Relaxed surfaces of SrTiN2 (P4/nmm)

Miller indices refer to the conventional cell with roughly a = 3.9 Å, c = 7.7 Å. A slab's termination, or an adsorbate's site, needn't be the most stable one. Unless it was free, the lattice is the bulk crystal's, which may come from another functional.

A (001) slab (8 N, 4 Sr and 4 Ti atoms), relaxed in r2SCAN+rVV10:
16
Lattice="3.8708 0 0 0 3.8708 0 0 0 28.2616" pbc="T T F"
Sr 0.968 0.968 7.684
N 2.903 2.903 7.812
Ti 2.903 2.903 9.624
N 2.903 0.968 10.292
N 0.968 2.903 10.292
Ti 0.968 0.968 10.961
N 0.968 0.968 12.783
Sr 2.903 2.903 12.886
Sr 0.968 0.968 15.375
N 2.903 2.903 15.478
Ti 2.903 2.903 17.301
N 2.903 0.968 17.969
N 0.968 2.903 17.969
Ti 0.968 0.968 18.637
N 0.968 0.968 20.45
Sr 2.903 2.903 20.578
